Relaxed point defects in Ge3Li6CdTe2S4Se4 (Pc)

Each is one defect in a periodic cell, named by the atoms that it adds and removes. Nearby atoms may have rearranged, and its site needn't be the most stable one. Unless it was free, the lattice is the bulk crystal's, which may come from another functional.

Cd in place of one S atom (Cd5Ge12Li24S15Se16Te8, charge +3, atomic moments summing to 0.6 μB), loosely relaxed in r2SCAN:
80
Lattice="3.9624 7.0419 -9.8211 3.9624 -7.0419 -9.8211 -13.9395 0 0.0647" pbc="T T T"
Li 4.245 0.991 -17.362
Te -4.844 1.144 -17.368
Li 0.272 1.278 -16.91
Li -4.564 -1.663 -16.607
Se 0.426 -1.154 -16.46
S -6.89 -2.287 -16.262
Se -1.617 2.112 -15.573
S 5.711 1.103 -15.481
Li -6.312 2.623 -15.329
Cd -1.151 -2.466 -14.764
Ge -7.861 -0.973 -14.817
Te 3.678 -2.04 -14.412
Se -3.395 -1.113 -14.426
Li 4.479 2.135 -13.741
Li -3.042 1.294 -13.617
S -5.028 -4.424 -13.308
S -5.009 2.614 -13.297
Ge -4.575 -2.343 -12.809
Ge -4.509 4.673 -12.765
Cd 2.008 -0.414 -12.566
Se 0.561 4.202 -12.602
Te -6.814 -1.018 -12.431
Se 0.084 -2.399 -12.348
Ge 0.52 -4.699 -11.803
Li 3.088 -3.349 -11.818
Ge 0.714 1.924 -11.848
Li -6.461 -5.339 -11.625
Se -1.509 1.141 -11.569
Li -6.473 1.741 -11.617
S -8.825 2.311 -11.379
S -8.81 -4.626 -11.349
Li -1.002 5.67 -10.819
Se -3.609 -2.056 -10.669
Se -3.45 4.982 -10.667
Li -1.274 -1.155 -10.545
S 3.499 -0.942 -10.468
S 3.535 6.135 -10.458
Li -8.32 -2.409 -10.376
Li -8.477 4.547 -10.417
Ge 4.003 -5.873 -9.947
Cd -2.93 -4.466 -9.942
Ge -9.906 1.183 -9.849
Cd -2.966 2.539 -9.8
Te 1.774 -4.544 -9.481
Se -5.261 1.211 -9.477
Se -5.236 -5.809 -9.407
Te 1.782 2.389 -9.446
Li -5 5.734 -8.771
Li -4.978 -1.228 -8.673
Li 2.072 5.214 -8.66
Li 2.058 -1.754 -8.581
S -7.022 4.493 -8.451
S -0.27 5.916 -8.486
S -6.999 -2.501 -8.392
S -0.241 -1.062 -8.386
Ge -6.576 -4.58 -7.869
Ge -6.509 2.437 -7.907
Se -1.657 -4.436 -7.571
Te -8.751 1.112 -7.528
Li 0.314 1.027 -7.449
Se -1.705 2.56 -7.439
Ge -1.469 4.844 -7.005
Ge -1.42 -2.186 -6.923
Li -8.429 -1.621 -6.683
Se -3.473 -1.084 -6.589
S -10.755 -2.24 -6.447
Se -5.541 2.133 -5.763
Li -3.142 1.313 -5.7
S 1.708 1.043 -5.534
Li -10.341 2.58 -5.485
Ge -11.825 -1.052 -4.954
Cd -4.959 -2.525 -4.92
Te -0.195 -2.266 -4.582
Se -7.215 -1.161 -4.526
Li -7.008 1.321 -3.859
Li 0.302 1.854 -3.802
S -2.094 1.457 -3.47
Li -1.692 -0.795 -2.65
Te -10.739 -1.084 -2.575
Se -5.415 1.117 -1.813

Cd in place of one S atom (Cd5Ge12Li24S15Se16Te8, charge -1, atomic moments summing to 0.6 μB), loosely relaxed in r2SCAN:
80
Lattice="3.9624 7.0419 -9.8211 3.9624 -7.0419 -9.8211 -13.9395 0 0.0647" pbc="T T T"
Te -4.387 0.722 -17.267
Li 4.521 1.028 -17.271
Se 0.48 -1.174 -16.377
Li -4.384 -1.98 -16.333
S -6.772 -2.236 -16.207
Li 1.007 1.252 -15.672
Li -6.287 2.017 -15.469
Se -1.342 2.18 -15.517
S 5.546 0.896 -15.118
Ge -7.956 -1.209 -14.666
Cd -0.908 -2.574 -14.508
Te 3.729 -2.445 -14.346
Se -3.243 -1.201 -14.258
Li -2.961 1.358 -13.719
Li 4.143 2.038 -13.501
S 1.839 1.324 -13.357
S -5.025 2.577 -13.415
S -5.019 -4.463 -13.312
Ge -4.651 4.661 -12.783
Ge -4.531 -2.415 -12.7
Li 2.158 -0.908 -12.519
Te -6.8 -1.167 -12.315
Se 0.313 4.665 -12.34
Se 0.332 -2.61 -12.199
Ge 0.622 2.387 -11.87
Li -6.454 1.647 -11.705
Li -6.477 -5.446 -11.622
Ge 0.843 -5.067 -11.583
Se -1.449 1.258 -11.641
S -8.687 2.499 -11.342
S -8.78 -4.764 -11.242
Li -1.209 -1.122 -10.864
Se -3.596 4.895 -10.669
Se -3.508 -2.172 -10.585
S 3.689 -0.846 -10.603
Li -1.23 5.857 -10.617
Li -8.436 -2.582 -10.325
Li -8.533 4.718 -10.304
S 3.393 6.284 -10.252
Cd -2.891 -4.699 -10.017
Ge -9.822 1.26 -9.952
Cd -3.017 2.475 -9.849
Ge -9.792 -5.802 -9.59
Se -5.176 -5.896 -9.466
Li 0.258 -3.399 -9.512
Se -5.294 1.102 -9.487
Te 1.813 2.414 -9.503
Li -4.998 -1.353 -8.71
Li -5.014 5.716 -8.684
Li 2.058 5.168 -8.551
S -0.24 -1.113 -8.528
S -6.997 -2.673 -8.353
S -7.024 4.399 -8.365
S -0.232 5.937 -8.35
Te 2.654 -4.12 -8.266
Cd 2.483 -1.237 -8.3
Ge -6.531 2.319 -7.869
Ge -6.355 -4.713 -7.809
Se -1.514 -4.494 -7.679
Te -8.843 1.027 -7.508
Li 0.314 1.072 -7.477
Se -1.744 2.542 -7.526
Ge -1.324 -2.249 -6.914
Ge -1.407 4.787 -6.886
Li -8.513 -1.768 -6.766
Se -3.407 -1.162 -6.69
Li -3.128 1.236 -5.785
Se -5.513 2.09 -5.742
S 1.548 1.204 -5.452
Li -10.457 2.59 -5.459
Ge -11.568 -0.892 -5.382
Cd -4.936 -2.371 -4.84
Te 0.099 -2.309 -4.75
Se -7.356 -1.214 -4.603
Li -7.003 1.245 -3.863
S -2.172 1.143 -3.636
Li 0.103 1.803 -3.625
Li -1.506 -0.919 -2.703
Te -10.827 -1.091 -2.639
Se -5.443 1.046 -1.92

Cd in place of one S atom (Cd5Ge12Li24S15Se16Te8, charge -3, atomic moments summing to 0.5 μB), loosely relaxed in r2SCAN:
80
Lattice="3.9624 7.0419 -9.8211 3.9624 -7.0419 -9.8211 -13.9395 0 0.0647" pbc="T T T"
Te -4.791 1.234 -17.419
Li 4.296 0.95 -17.295
Li 0.123 1.265 -17.056
Li -4.474 -1.434 -16.598
Se 0.481 -1.223 -16.544
S -6.691 -2.263 -16.299
S 5.751 1.015 -15.399
Li -6.29 2.639 -15.371
Ge -7.813 -1.087 -14.851
Se -0.833 1.835 -14.899
Cd -1.033 -2.419 -14.71
Te 3.843 -2.322 -14.383
Se -3.315 -1.09 -14.361
Cd 1.722 1.487 -14.218
Li 4.422 1.651 -13.566
Li -2.74 1.281 -13.379
S -4.975 -4.452 -13.298
S -4.885 2.517 -13.316
Ge -4.532 -2.363 -12.787
Ge -4.533 4.627 -12.771
Li 2.291 -0.875 -12.525
Se 0.272 -2.475 -12.392
Te -6.828 -1.138 -12.414
Se 0.178 4.595 -12.023
Ge 0.63 -4.781 -11.894
Li -6.439 1.644 -11.666
Ge 0.645 2.199 -11.739
Li -6.438 -5.488 -11.605
S -8.755 -4.791 -11.419
S -8.782 2.242 -11.301
Se -1.473 1.075 -11.224
Se -3.528 -2.074 -10.669
Se -3.536 4.916 -10.613
Li -8.634 -2.546 -10.487
Li -1.085 -1.281 -10.477
Li -8.365 4.518 -10.477
Li -1.235 5.905 -10.513
S 3.635 6.017 -10.496
S 3.442 -0.928 -10.441
Cd -3.049 -4.591 -10.092
Ge -9.858 -5.968 -9.924
Ge 3.96 1.143 -9.868
Cd -2.967 2.531 -9.692
Te 1.796 -4.727 -9.544
Se -5.285 -5.773 -9.371
Se -5.302 1.24 -9.437
Te 1.786 2.428 -9.277
Li -5.083 5.802 -8.857
Li -5.044 -1.229 -8.752
S -7.132 -2.29 -8.728
Li 2.187 5.146 -8.702
Li 2.133 -1.961 -8.576
S -7.046 4.499 -8.4
S -0.169 5.832 -8.347
S -0.184 -1.241 -8.205
Ge -6.573 2.427 -7.859
Se -1.683 -4.612 -7.782
Ge -6.488 -4.206 -7.653
Li 0.364 0.969 -7.4
Te -8.796 1.133 -7.429
Se -1.706 2.478 -7.36
Ge -1.384 4.751 -6.875
Ge -1.45 -2.448 -6.848
Li -8.405 -1.595 -6.835
Se -3.528 -1.304 -6.634
S -10.66 -2.214 -6.459
Li -3.189 1.117 -5.751
Se -5.526 2.168 -5.739
S 1.699 1.163 -5.484
Li -10.371 2.595 -5.48
Ge 1.824 -1.118 -5.109
Cd -4.807 -2.637 -4.635
Se -7.176 -1.311 -4.581
Te -0.564 -2.971 -4.477
Li -7.004 1.191 -3.93
Li 0.188 1.906 -3.8
S -2.133 1.176 -3.56
Li -1.732 -1.077 -2.66
Te -10.725 -1.161 -2.619
Se -5.408 1.126 -1.909

Cd in place of one Se atom (Cd5Ge12Li24S16Se15Te8, charge +2), loosely relaxed in r2SCAN:
80
Lattice="3.9624 7.0419 -9.8211 3.9624 -7.0419 -9.8211 -13.9395 0 0.0647" pbc="T T T"
Cd -1.27 -0.405 -18.644
Li 4.31 1.072 -17.351
Te -4.917 1.142 -17.317
Li -4.601 -1.553 -16.606
Se 0.469 -1.035 -16.477
S -6.843 -2.294 -16.27
Se -1.571 2.02 -15.58
Li 0.82 1.35 -15.517
S 5.591 1.043 -15.328
Li -6.47 2.639 -15.276
Ge -7.928 -1.064 -14.818
Cd -1.13 -2.29 -14.565
Te 3.735 -2.295 -14.424
Se -3.434 -1.052 -14.405
Li -3.041 1.386 -13.67
Li 4.147 1.941 -13.549
S -4.934 -4.447 -13.348
S 1.817 1.285 -13.338
S -5.012 2.676 -13.276
Ge -4.601 -2.344 -12.821
Ge -4.608 4.774 -12.81
Te -6.869 -1.141 -12.414
Li 2.266 -0.876 -12.429
Se 0.192 4.613 -12.429
Se 0.228 -2.431 -12.338
Li -6.581 -5.365 -11.937
Ge 0.68 -4.714 -11.911
Ge 0.623 2.378 -11.862
Se -1.451 1.229 -11.665
Li -6.478 1.624 -11.667
S -8.775 -4.775 -11.364
S -8.746 2.312 -11.333
Se -3.572 -2.012 -10.699
Li -1.176 5.869 -10.666
Li -1.192 -1.066 -10.637
Se -3.658 5.145 -10.603
S 3.542 6.055 -10.462
Li -8.427 -2.607 -10.357
S 3.606 -0.985 -10.445
Li -8.492 4.542 -10.426
Cd -2.987 2.575 -10.057
Cd -2.385 -4.185 -10.028
Ge 4.019 1.119 -9.989
Ge -9.911 -5.949 -9.897
Te 1.815 -4.613 -9.55
Se -5.265 1.245 -9.46
Te 1.783 2.409 -9.505
Li 2.109 -1.843 -8.683
Li -5.012 -1.376 -8.716
Li 2.117 5.183 -8.668
S -6.819 -2.927 -8.564
S -0.202 5.971 -8.458
S -0.232 -1.158 -8.428
S -6.992 4.584 -8.439
Ge -6.41 -5.055 -8.003
Ge -6.622 2.431 -7.938
Li 0.235 1.023 -7.555
Se -1.845 2.654 -7.583
Li -4.184 3.759 -7.573
Se -1.763 -4.505 -7.527
Te -8.771 1.074 -7.544
Ge -1.344 4.889 -6.959
Ge -1.417 -2.233 -6.929
Li -8.292 -1.965 -6.822
Se -3.492 -1.134 -6.668
S -10.719 -2.194 -6.483
Li -3.154 1.227 -5.776
Se -5.485 2.325 -5.827
S 1.602 1.076 -5.564
Li -10.374 2.556 -5.51
Ge 2.037 -1.028 -5.122
Cd -5.004 -2.562 -4.98
Te -0.181 -2.331 -4.612
Se -7.28 -1.141 -4.603
Li -6.9 1.332 -3.926
Li 0.177 1.958 -3.771
S -2.12 1.277 -3.604
Li -1.705 -0.905 -2.675
Te -10.839 -1.058 -2.624
Se -5.35 1.169 -1.885

Cd in place of one Se atom (Cd5Ge12Li24S16Se15Te8, charge +4), loosely relaxed in r2SCAN:
80
Lattice="3.9624 7.0419 -9.8211 3.9624 -7.0419 -9.8211 -13.9395 0 0.0647" pbc="T T T"
Li 4.284 0.869 -17.378
Te -4.748 0.964 -17.41
Li -4.401 -1.745 -16.541
Se 0.623 -1.124 -16.436
S -6.727 -2.265 -16.271
Se -1.551 2.176 -15.631
Li 0.85 1.277 -15.547
Li -6.534 2.2 -15.522
S 5.466 0.905 -15.328
Cd -0.833 -2.537 -14.772
Ge -7.92 -1.162 -14.808
Te 3.82 -2.437 -14.359
Se -3.2 -1.203 -14.384
Li -2.948 1.29 -13.698
S -5.124 2.278 -13.556
Li 4.109 1.803 -13.529
S -5.069 -4.319 -13.336
S 1.771 1.247 -13.331
Ge -4.502 -2.2 -12.73
Li 2.253 -0.947 -12.5
Se 0.251 -2.564 -12.355
Te -6.847 -1.148 -12.388
Se 0.197 4.538 -12.338
Ge 0.66 -4.808 -11.814
Ge 0.611 2.277 -11.796
Li -6.517 1.596 -11.72
Se -1.456 1.117 -11.613
S -8.589 -4.975 -11.41
S -8.77 2.259 -11.364
Li -6.331 -4.089 -10.997
Li -1.1 -1.25 -10.654
Se -3.516 -2.103 -10.596
Li -1.057 5.865 -10.616
S 3.545 -0.994 -10.457
S 3.577 5.947 -10.453
Li -8.734 -2.708 -10.44
Li -8.617 4.318 -10.158
Ge -9.822 -6.061 -9.963
Ge -9.906 1.091 -9.91
Cd -2.765 -4.503 -9.761
Se -5.08 -5.914 -9.499
Te 1.884 -4.762 -9.48
Se -5.291 1.166 -9.542
Cd -2.773 1.816 -9.511
Te 1.817 2.38 -9.474
Li 2.031 -1.984 -8.9
Li -5.021 -1.283 -8.731
S -7.002 -2.691 -8.649
Li 2.156 5.134 -8.636
S -6.903 4.471 -8.463
S -0.17 -1.175 -8.399
Li -5.007 5.845 -8.437
S -0.179 5.753 -8.427
Ge -6.536 -4.705 -7.917
Ge -6.482 2.393 -7.914
Li 0.386 0.962 -7.519
Te -8.761 1.163 -7.533
Se -1.651 -4.551 -7.434
Se -1.663 2.43 -7.29
Ge -1.371 -2.28 -6.937
Ge -1.316 4.723 -6.876
Li -8.13 -1.426 -6.799
Se -3.437 -1.132 -6.702
S -10.432 -2.291 -5.998
Se -5.451 2.069 -5.815
Li -3.104 1.169 -5.641
Li -10.4 2.572 -5.568
S 1.671 1.007 -5.497
Cd -4.807 -2.498 -4.905
Ge 1.946 -1.042 -4.913
Te -0.181 -2.436 -4.592
Se -7.342 -1.236 -4.1
Ge -9.229 -2.646 -4.01
Li 0.166 1.877 -3.731
Li -6.682 2.294 -3.732
S -2.137 1.135 -3.466
Li -1.69 -1.034 -2.615
Te -10.929 -1.386 -2.457
Cd -8.785 0.461 -2.41
Se -5.455 1.137 -1.809

Cd in place of one Se atom (Cd5Ge12Li24S16Se15Te8, charge -2), loosely relaxed in r2SCAN:
80
Lattice="3.9624 7.0419 -9.8211 3.9624 -7.0419 -9.8211 -13.9395 0 0.0647" pbc="T T T"
Li -1.579 -0.387 -17.567
Te -4.664 1.197 -17.419
Li 4.273 0.974 -17.326
Li -4.458 -1.552 -16.597
Se 0.6 -1.155 -16.307
S -6.733 -2.246 -16.238
Se -1.612 2 -15.75
Li 0.785 1.3 -15.521
Li -6.411 2.537 -15.458
S 5.573 1.017 -15.314
Ge -7.876 -1.068 -14.779
Cd -0.962 -2.521 -14.649
Te 3.86 -2.379 -14.323
Se -3.283 -1.211 -14.328
Li -2.967 1.322 -13.7
Li 4.127 1.939 -13.554
S -5.058 2.437 -13.518
S 1.809 1.212 -13.327
Ge -4.555 -2.491 -12.796
Ge -4.578 4.477 -12.696
Li 2.248 -0.965 -12.462
Se 0.196 4.519 -12.461
Te -6.788 -1.172 -12.402
Se 0.239 -2.565 -12.302
Ge 0.585 2.281 -11.855
Ge 0.67 -4.843 -11.829
Li -6.383 1.603 -11.727
Se -1.475 1.17 -11.53
S -8.703 2.287 -11.367
S -8.661 -4.787 -11.342
Li -1.296 -1.272 -10.669
Se -3.618 -2.322 -10.625
S 3.558 -0.947 -10.454
Li -0.957 5.662 -10.515
Li -8.484 -2.52 -10.351
Li -8.371 4.544 -10.442
S 3.591 6.015 -10.434
Cd -3.769 5.195 -10.162
Se -4.868 -6.593 -9.971
Ge -9.799 -5.983 -9.873
Cd -2.978 -4.813 -9.901
Ge -9.871 1.138 -9.91
Cd -2.685 2.826 -9.74
Te 1.865 -4.722 -9.503
Se -5.127 1.372 -9.515
Te 1.817 2.407 -9.521
Li 2.049 -1.917 -8.761
Li -5.095 -1.113 -8.827
Li 2.197 5.156 -8.616
S -0.282 -1.235 -8.482
S -6.842 4.591 -8.454
S -7.183 -2.145 -8.393
Ge -6.386 -4.287 -8.333
S -0.126 5.798 -8.296
Ge -6.433 2.49 -7.92
Li 0.327 0.919 -7.615
Te -8.755 1.285 -7.553
Se -1.777 -4.601 -7.53
Se -1.657 2.418 -7.293
Ge -1.487 -2.323 -6.997
Ge -1.337 4.693 -6.819
Li -8.569 -1.503 -6.658
Se -3.548 -1.214 -6.715
S -10.827 -2.28 -6.588
Li -3.187 1.134 -5.702
Se -5.526 2.136 -5.749
S 1.593 0.99 -5.616
Li -10.445 2.549 -5.522
Ge 1.994 -1.133 -5.154
Cd -5.113 -2.625 -5.017
Te -0.26 -2.385 -4.681
Se -7.309 -1.244 -4.547
Li -6.963 1.156 -3.829
Li 0.268 1.874 -3.741
S -8.978 2.502 -3.589
S -2.068 1.21 -3.535
Te -10.898 -1.225 -2.776
Li -1.675 -0.991 -2.65
Li -10.366 1.38 -1.914
Se -5.3 0.981 -1.806

Cd in place of one Se atom (Cd5Ge12Li24S16Se15Te8, charge +3, atomic moments summing to 0.6 μB), loosely relaxed in r2SCAN:
80
Lattice="3.9624 7.0419 -9.8211 3.9624 -7.0419 -9.8211 -13.9395 0 0.0647" pbc="T T T"
Li 4.319 1.075 -17.364
Te -4.868 1.19 -17.367
Li -4.625 -1.486 -16.523
Se 0.44 -1.265 -16.464
S -6.843 -2.26 -16.267
Se -1.612 2.168 -15.712
Li 0.738 1.317 -15.64
S 5.591 1.067 -15.357
Li -6.477 2.615 -15.295
Ge -7.927 -1.027 -14.821
Cd -1.213 -2.437 -14.49
Te 3.745 -2.275 -14.389
Se -3.423 -1.071 -14.371
Li -3.005 1.388 -13.741
Li 4.12 1.957 -13.618
S 1.783 1.309 -13.457
S -4.966 -4.435 -13.322
S -5.005 2.622 -13.343
Ge -4.622 4.72 -12.922
Ge -4.628 -2.337 -12.781
Li 2.205 -0.821 -12.49
Se 0.209 4.628 -12.456
Te -6.885 -1.099 -12.401
Se 0.211 -2.413 -12.321
Ge 0.706 -4.681 -11.888
Ge 0.632 2.379 -11.934
Li -6.516 -5.407 -11.841
Se -1.428 1.202 -11.734
Li -6.446 1.637 -11.673
S -8.735 2.28 -11.413
S -8.698 -4.72 -11.341
Se -3.427 5.062 -10.818
Li -1.008 5.932 -10.67
Se -3.637 -2.044 -10.639
Li -1.242 -1.072 -10.625
S 3.501 -0.941 -10.481
Li -8.574 4.505 -10.527
S 3.543 6.097 -10.469
Li -8.544 -2.486 -10.405
Ge 3.998 1.146 -10.056
Cd -2.368 -4.188 -10.012
Cd -2.801 2.559 -10.014
Ge -9.897 -5.904 -9.937
Te 1.795 2.469 -9.576
Te 1.836 -4.584 -9.534
Se -5.214 1.382 -9.435
Cd -4.996 5.53 -8.858
Li 2.105 -1.841 -8.673
Li -5.06 -1.168 -8.729
Li 2.137 5.224 -8.669
S -7.085 -2.403 -8.47
S -0.229 -1.185 -8.446
S -7.217 4.503 -8.416
S -0.2 5.956 -8.429
Ge -6.617 -4.5 -8.003
Ge -6.675 2.383 -7.887
Li 0.405 0.953 -7.597
Se -1.655 2.534 -7.554
Se -1.74 -4.516 -7.523
Te -8.899 1.137 -7.544
Li -3.921 3.265 -7.228
Ge -1.405 -2.24 -6.928
Ge -1.273 4.802 -6.941
Li -8.523 -1.603 -6.752
Se -3.482 -1.138 -6.719
S -10.789 -2.237 -6.454
Se -5.546 2.183 -5.77
Li -3.079 1.077 -5.667
S 1.627 1.062 -5.54
Li -10.409 2.606 -5.456
Ge 2.011 -1.047 -5.085
Cd -4.988 -2.474 -4.979
Te -0.222 -2.315 -4.581
Se -7.29 -1.11 -4.623
Li -6.968 1.304 -3.824
Li 0.253 2.006 -3.749
S -2.048 1.334 -3.56
Li -1.703 -0.866 -2.671
Te -10.819 -1.097 -2.585
Se -5.313 1.184 -1.88

Cd in place of one Se atom (Cd5Ge12Li24S16Se15Te8, charge +1, atomic moments summing to 0.6 μB), loosely relaxed in r2SCAN:
80
Lattice="3.9624 7.0419 -9.8211 3.9624 -7.0419 -9.8211 -13.9395 0 0.0647" pbc="T T T"
Cd -1.366 -0.295 -18.834
Li 4.329 1.056 -17.356
Te -4.874 1.193 -17.328
Li -4.524 -1.525 -16.65
Se 0.458 -1.061 -16.548
S -6.787 -2.277 -16.268
Se -1.596 2.085 -15.671
Li 0.763 1.312 -15.543
S 5.596 1.045 -15.323
Li -6.446 2.606 -15.292
Ge -7.907 -1.064 -14.827
Cd -1.097 -2.331 -14.661
Te 3.762 -2.318 -14.436
Se -3.415 -1.104 -14.389
Li -3.024 1.38 -13.747
Li 4.168 1.949 -13.533
S 1.838 1.284 -13.38
S -4.986 -4.478 -13.276
S -5.013 2.647 -13.293
Ge -4.589 -2.374 -12.789
Ge -4.576 4.735 -12.796
Li 2.261 -0.891 -12.484
Se 0.223 -2.447 -12.384
Te -6.859 -1.138 -12.416
Se 0.189 4.59 -12.445
Ge 0.691 -4.716 -11.915
Ge 0.622 2.349 -11.9
Se -1.427 1.15 -11.732
Li -6.474 1.62 -11.66
Li -6.418 -5.387 -11.578
S -8.699 -4.783 -11.323
S -8.754 2.304 -11.297
Li -1.16 5.834 -10.662
Se -3.582 -2.08 -10.649
Li -1.193 -1.133 -10.647
Se -3.592 5.028 -10.626
S 3.542 -0.975 -10.46
Li -8.479 -2.544 -10.363
Li -8.435 4.545 -10.388
S 3.572 6.056 -10.442
Cd -2.933 2.491 -10.091
Cd -2.407 -4.27 -9.988
Ge 3.99 1.113 -9.962
Ge -9.881 -5.944 -9.873
Te 1.835 -4.612 -9.556
Se -5.261 1.226 -9.474
Te 1.753 2.41 -9.523
Li 2.108 -1.849 -8.66
Li -5.032 -1.255 -8.717
Li 2.133 5.176 -8.657
S -6.967 -2.589 -8.497
S -0.186 5.95 -8.451
S -0.23 -1.176 -8.427
S -6.896 4.545 -8.444
Ge -6.438 -4.766 -8.136
Ge -6.668 2.368 -7.928
Li -4.311 3.794 -7.781
Li 0.205 1.015 -7.553
Se -1.869 2.638 -7.589
Se -1.741 -4.52 -7.493
Te -8.888 1.067 -7.493
Ge -1.367 4.875 -6.962
Ge -1.408 -2.24 -6.911
Li -8.409 -1.761 -6.776
Se -3.473 -1.127 -6.667
S -10.762 -2.231 -6.452
Li -3.14 1.238 -5.766
Se -5.486 2.262 -5.827
S 1.575 1.053 -5.56
Li -10.422 2.566 -5.443
Ge 2.036 -1.04 -5.076
Cd -5.022 -2.547 -4.999
Te -0.193 -2.333 -4.577
Se -7.283 -1.127 -4.579
Li -6.92 1.351 -3.914
Li 0.231 1.954 -3.723
S -2.085 1.272 -3.59
Te -10.796 -1.047 -2.59
Li -1.707 -0.911 -2.641
Se -5.332 1.147 -1.887

Cd in place of one Se atom (Cd5Ge12Li24S16Se15Te8, charge -1, atomic moments summing to 0.6 μB), loosely relaxed in r2SCAN:
80
Lattice="3.9624 7.0419 -9.8211 3.9624 -7.0419 -9.8211 -13.9395 0 0.0647" pbc="T T T"
Li -1.654 -0.252 -17.437
Li 4.286 0.957 -17.359
Te -4.689 1.177 -17.396
Li -4.458 -1.592 -16.666
Se 0.581 -1.175 -16.361
S -6.75 -2.256 -16.294
Se -1.607 2.02 -15.772
Li 0.792 1.296 -15.551
Li -6.411 2.525 -15.436
S 5.569 1.007 -15.333
Ge -7.873 -1.081 -14.818
Cd -0.947 -2.55 -14.66
Te 3.861 -2.4 -14.37
Se -3.282 -1.245 -14.386
Li -2.975 1.285 -13.76
Li 4.111 1.932 -13.573
S -5.046 2.43 -13.467
S 1.784 1.234 -13.334
Ge -4.546 -2.497 -12.818
Ge -4.544 4.44 -12.651
Li 2.281 -0.944 -12.484
Te -6.793 -1.196 -12.432
Se 0.165 4.537 -12.419
Se 0.266 -2.524 -12.32
Ge 0.708 -4.797 -11.849
Li -6.453 1.554 -11.764
Ge 0.573 2.294 -11.844
Li -6.348 -5.614 -11.643
Se -1.505 1.176 -11.584
S -8.725 2.313 -11.387
S -8.625 -4.769 -11.307
Li -1.276 -1.257 -10.66
Se -3.604 -2.31 -10.65
Li -1.125 5.769 -10.595
S 3.575 -0.93 -10.459
Li -8.359 4.552 -10.464
S 3.618 6.025 -10.448
Li -8.466 -2.491 -10.316
Se -4.827 -6.544 -9.851
Ge -9.798 -5.972 -9.873
Cd -2.907 -4.781 -9.911
Ge -9.882 1.16 -9.927
Cd -4.193 5.067 -9.936
Cd -2.851 2.63 -9.81
Se -5.2 1.253 -9.555
Te 1.873 -4.699 -9.502
Te 1.801 2.399 -9.51
Li -5.058 -1.202 -8.794
Li 2.091 -1.891 -8.73
Li 2.154 5.163 -8.676
S -0.247 -1.216 -8.471
S -6.691 4.561 -8.538
S -0.194 5.806 -8.384
Ge -6.432 -4.294 -8.326
S -7.179 -2.133 -8.334
Ge -6.425 2.434 -7.935
Li 0.327 0.926 -7.564
Te -8.769 1.33 -7.558
Se -1.742 -4.588 -7.525
Se -1.694 2.448 -7.406
Ge -1.434 -2.315 -6.985
Ge -1.343 4.706 -6.861
Se -3.503 -1.211 -6.701
Li -8.54 -1.482 -6.577
S -10.784 -2.283 -6.547
Se -5.501 2.097 -5.779
Li -3.132 1.145 -5.718
S 1.625 0.97 -5.573
Li -10.454 2.571 -5.498
Ge 2.032 -1.151 -5.113
Cd -5.047 -2.629 -5.008
Te -0.227 -2.383 -4.647
Se -7.265 -1.281 -4.433
Li -6.967 1.179 -3.861
Li 0.313 1.87 -3.7
S -8.98 2.489 -3.578
S -2.032 1.239 -3.546
Te -10.823 -1.199 -2.711
Li -1.691 -0.971 -2.643
Se -5.287 1.058 -1.868

Cd in place of one Te atom (Cd5Ge12Li24S16Se16Te7, charge +2), loosely relaxed in r2SCAN:
80
Lattice="3.9624 7.0419 -9.8211 3.9624 -7.0419 -9.8211 -13.9395 0 0.0647" pbc="T T T"
Li 4.386 0.924 -17.432
Te -4.806 1.074 -17.382
Se 0.596 -1.089 -16.614
Li -4.421 -1.702 -16.537
S -6.706 -2.365 -16.274
Li 0.845 1.23 -15.556
Se -1.522 2.093 -15.601
S 5.637 0.937 -15.4
Li -6.497 2.536 -15.232
Cd -0.967 -2.466 -14.937
Ge -7.838 -1.159 -14.844
Te 3.797 -2.309 -14.471
Se -3.237 -1.155 -14.374
Li -2.988 1.325 -13.695
Li 4.229 1.551 -13.519
S 1.875 1.134 -13.364
S -4.996 2.552 -13.342
Ge -4.484 -2.432 -12.83
Ge -4.579 4.633 -12.803
Se 0.315 -2.511 -12.562
Se 0.666 4.589 -12.625
Te -6.749 -1.167 -12.455
Li 2.353 -0.999 -12.391
Ge 0.648 -4.715 -11.917
Ge 0.763 2.29 -11.878
Li -6.409 -5.435 -11.721
Se -1.392 1.356 -11.681
Li -6.435 1.599 -11.678
S -8.693 -4.735 -11.428
S -8.74 2.233 -11.383
Li -1.175 -1.117 -10.952
Li -1.168 5.617 -10.76
Se -3.478 -2.168 -10.68
Se -3.529 4.94 -10.695
S 3.624 6.039 -10.551
Li -8.381 -2.54 -10.39
S 3.6 -1.045 -10.355
Li -8.305 4.422 -10.399
Ge -9.785 -5.911 -9.966
Cd -3.003 -4.682 -9.987
Ge -9.837 1.06 -9.88
Cd -2.979 2.506 -9.845
Te 1.87 -4.685 -9.568
Se -5.304 -5.872 -9.489
Se -5.244 1.138 -9.504
Te 1.856 2.334 -9.495
Li -5.061 -1.314 -8.814
Li -4.988 5.738 -8.788
Li 2.109 -1.895 -8.552
S -0.251 -1.131 -8.619
Li 2.215 5.027 -8.624
S -0.101 5.831 -8.559
S -6.948 4.406 -8.392
S -7.058 -2.564 -8.333
Ge -6.524 -4.639 -7.893
Ge -6.483 2.325 -7.885
Se -1.69 -4.531 -7.538
Ge -1.685 -2.265 -7.528
Li 0.315 0.978 -7.491
Te -8.752 1.057 -7.507
Se -1.676 2.534 -7.538
Ge -1.319 4.794 -7.022
Li -8.754 -1.769 -6.668
Se -3.434 -1.089 -6.662
S -11.197 -2.364 -6.213
Li -3.022 1.358 -5.761
Se -5.44 2.075 -5.77
S 1.558 0.991 -5.468
Li -10.399 2.452 -5.455
Cd -5.024 -2.519 -4.941
Ge 1.649 -1.125 -4.778
Se -7.302 -1.211 -4.601
Li -6.882 1.224 -3.861
Li 0.161 2.043 -3.816
S -2.093 1.079 -3.495
S -8.865 2.53 -3.531
Cd -0.672 -1.44 -3.424
Te -10.753 -1.124 -2.532
Se -5.296 1.055 -1.792
Li -2.582 -0.328 -1.371
